Relaxed structures: Fm-3m Au(110) on Ibam Ba2ZnBi2(010)

9 cells of Au(110) on 2 of Ba2ZnBi2(010), with [1-11] along [001]; the film is strained by −0.4% and −3.3% in the plane and +3.1% along its normal. The learned potential PET-MAD placed the film on the substrate, for up to three pairs of terminations. DFT then relaxed up to 6 Å on each side of the interface, with the rest of the substrate held and the rest of the film rigid, and the same atoms of each slab alone.

The interface (Au72Ba32Bi32Zn16), relaxed in r2SCAN+rVV10:
152
Lattice="7.094 0 0 0 14.6077 0 0 0 51.84" pbc="T T F"
Ba 0.004 1.566 6.767
Ba 3.545 5.75 6.765
Ba 0.004 8.87 6.767
Ba 3.545 13.054 6.765
Bi 3.55 2.147 7.02
Bi 7.093 5.175 7.021
Bi 3.55 9.451 7.02
Bi 7.093 12.478 7.021
Zn 1.774 3.661 8.678
Zn 5.32 3.657 8.675
Zn 1.774 10.964 8.678
Zn 5.32 10.961 8.675
Bi 0.003 2.123 10.273
Bi 3.547 5.183 10.274
Bi 0.003 9.427 10.273
Bi 3.547 12.487 10.274
Ba 3.547 1.513 10.628
Ba 0 5.791 10.628
Ba 3.547 8.817 10.628
Ba 0 13.095 10.628
Ba 0 2.139 13.926
Ba 3.547 5.165 13.926
Ba 0 9.443 13.926
Ba 3.547 12.469 13.926
Bi 3.547 1.528 14.251
Bi 0 5.776 14.251
Bi 3.547 8.831 14.251
Bi 0 13.08 14.251
Zn 1.774 0 15.874
Zn 5.321 0 15.874
Zn 1.774 7.304 15.874
Zn 5.321 7.304 15.874
Bi 0 1.528 17.497
Bi 3.547 5.776 17.497
Bi 0 8.831 17.497
Bi 3.547 13.08 17.497
Ba 3.547 2.139 17.822
Ba 0 5.165 17.822
Ba 3.547 9.443 17.822
Ba 0 12.469 17.822
Ba 0 1.513 21.12
Ba 3.547 5.791 21.12
Ba 0 8.817 21.12
Ba 3.547 13.095 21.12
Bi 3.547 2.124 21.444
Bi 0 5.179 21.444
Bi 3.547 9.428 21.444
Bi 0 12.483 21.444
Zn 1.774 3.652 23.067
Zn 5.321 3.652 23.067
Zn 1.774 10.956 23.067
Zn 5.321 10.956 23.067
Bi 0 2.124 24.691
Bi 3.547 5.179 24.691
Bi 0 9.428 24.691
Bi 3.547 12.483 24.691
Ba 3.547 1.513 25.015
Ba 0 5.791 25.015
Ba 3.547 8.817 25.015
Ba 0 13.095 25.015
Ba 0.074 2.119 28.302
Ba 3.423 5.191 28.328
Ba 6.978 9.428 28.309
Ba 3.621 12.485 28.285
Bi 3.672 1.578 28.639
Bi 3.39 8.802 28.626
Bi 0.104 13.093 28.626
Bi 6.921 5.73 28.651
Zn 1.965 0.036 30.237
Zn 1.513 7.266 30.294
Zn 5.2 7.319 30.304
Zn 5.41 14.605 30.281
Bi 0.155 1.578 31.864
Bi 3.308 5.736 31.9
Bi 6.907 8.88 31.927
Bi 3.707 13.038 31.851
Ba 3.357 9.402 32.099
Ba 0.202 12.594 32.157
Ba 3.657 2.099 32.304
Ba 6.866 5.142 32.303
Au 1.408 0.995 34.453
Au 6.287 2.712 34.539
Au 4.148 4.48 34.539
Au 1.926 6.196 34.484
Au 6.503 7.75 34.48
Au 3.855 14.031 34.474
Au 1.592 10.841 34.717
Au 6.175 12.403 34.932
Au 4.103 9.305 34.968
Au 3.871 1.92 35.842
Au 1.664 3.591 35.781
Au 6.545 5.26 35.846
Au 6.2 0.325 36.059
Au 4.184 6.813 36.12
Au 1.713 8.41 36.144
Au 1.506 13.326 36.066
Au 3.857 11.722 36.224
Au 6.421 10.024 36.251
Au 1.576 1.208 37.458
Au 6.365 2.818 37.479
Au 4.008 4.317 37.5
Au 1.696 5.925 37.508
Au 3.902 14.199 37.539
Au 6.45 7.556 37.587
Au 1.604 10.884 37.697
Au 6.299 12.538 37.739
Au 4.022 9.229 37.765
Au 6.327 0.411 39.045
Au 3.968 1.972 39.042
Au 1.628 3.557 39.022
Au 6.383 5.154 39.045
Au 4.022 6.736 39.064
Au 1.643 8.382 39.089
Au 6.37 10.04 39.127
Au 3.953 11.734 39.112
Au 1.601 13.387 39.062
Au 1.623 1.137 40.584
Au 6.353 2.76 40.584
Au 3.988 4.384 40.584
Au 1.623 6.007 40.584
Au 6.353 7.63 40.584
Au 3.988 9.253 40.584
Au 1.623 10.876 40.584
Au 6.353 12.499 40.584
Au 3.988 14.122 40.584
Au 6.355 0.324 42.066
Au 3.99 1.947 42.066
Au 1.626 3.57 42.066
Au 6.355 5.193 42.066
Au 3.99 6.816 42.066
Au 1.626 8.439 42.066
Au 6.355 10.062 42.066
Au 3.99 11.685 42.066
Au 1.626 13.308 42.066
Au 1.625 1.134 43.654
Au 6.355 2.757 43.654
Au 3.99 4.38 43.654
Au 1.625 6.003 43.654
Au 6.355 7.626 43.654
Au 3.99 9.249 43.654
Au 1.625 10.872 43.654
Au 6.355 12.495 43.654
Au 3.99 14.118 43.654
Au 6.357 0.322 45.01
Au 3.993 1.945 45.01
Au 1.628 3.568 45.01
Au 6.357 5.191 45.01
Au 3.993 6.814 45.01
Au 1.628 8.438 45.01
Au 6.357 10.061 45.01
Au 3.993 11.684 45.01
Au 1.628 13.307 45.01

The strained slab of Fm-3m Au(110) alone (Au72), relaxed in r2SCAN+rVV10:
72
Lattice="7.094 0 0 0 14.6077 0 0 0 24" pbc="T T F"
Au 1.617 1.138 6.86
Au 6.346 2.761 6.86
Au 3.982 4.385 6.86
Au 1.617 6.008 6.86
Au 6.346 7.631 6.86
Au 3.982 9.254 6.86
Au 1.617 10.877 6.86
Au 6.346 12.5 6.86
Au 3.982 14.123 6.86
Au 6.345 0.327 8.211
Au 3.98 1.95 8.211
Au 1.616 3.573 8.211
Au 6.345 5.196 8.211
Au 3.98 6.819 8.211
Au 1.616 8.443 8.211
Au 6.345 10.066 8.211
Au 3.98 11.689 8.211
Au 1.616 13.312 8.211
Au 1.614 1.139 9.787
Au 6.343 2.762 9.787
Au 3.979 4.385 9.787
Au 1.614 6.008 9.787
Au 6.343 7.632 9.787
Au 3.979 9.255 9.787
Au 1.614 10.878 9.787
Au 6.343 12.501 9.787
Au 3.979 14.124 9.787
Au 6.343 0.328 11.24
Au 3.978 1.951 11.24
Au 1.614 3.574 11.24
Au 6.343 5.197 11.24
Au 3.978 6.82 11.24
Au 1.614 8.443 11.24
Au 6.343 10.066 11.241
Au 3.978 11.689 11.241
Au 1.614 13.312 11.24
Au 1.614 1.139 12.761
Au 6.343 2.762 12.761
Au 3.978 4.386 12.761
Au 1.614 6.008 12.761
Au 6.343 7.632 12.761
Au 3.978 9.255 12.761
Au 1.614 10.878 12.761
Au 6.343 12.501 12.761
Au 3.978 14.124 12.761
Au 6.345 0.326 14.243
Au 3.981 1.949 14.243
Au 1.616 3.572 14.243
Au 6.345 5.195 14.243
Au 3.981 6.818 14.243
Au 1.616 8.441 14.243
Au 6.345 10.064 14.243
Au 3.981 11.687 14.243
Au 1.616 13.31 14.243
Au 1.616 1.136 15.831
Au 6.345 2.759 15.831
Au 3.981 4.382 15.831
Au 1.616 6.005 15.831
Au 6.345 7.628 15.831
Au 3.981 9.251 15.831
Au 1.616 10.874 15.831
Au 6.345 12.497 15.831
Au 3.981 14.12 15.831
Au 6.348 0.324 17.186
Au 3.983 1.947 17.186
Au 1.618 3.57 17.186
Au 6.348 5.193 17.186
Au 3.983 6.816 17.186
Au 1.618 8.439 17.186
Au 6.348 10.063 17.186
Au 3.983 11.686 17.186
Au 1.618 13.309 17.186
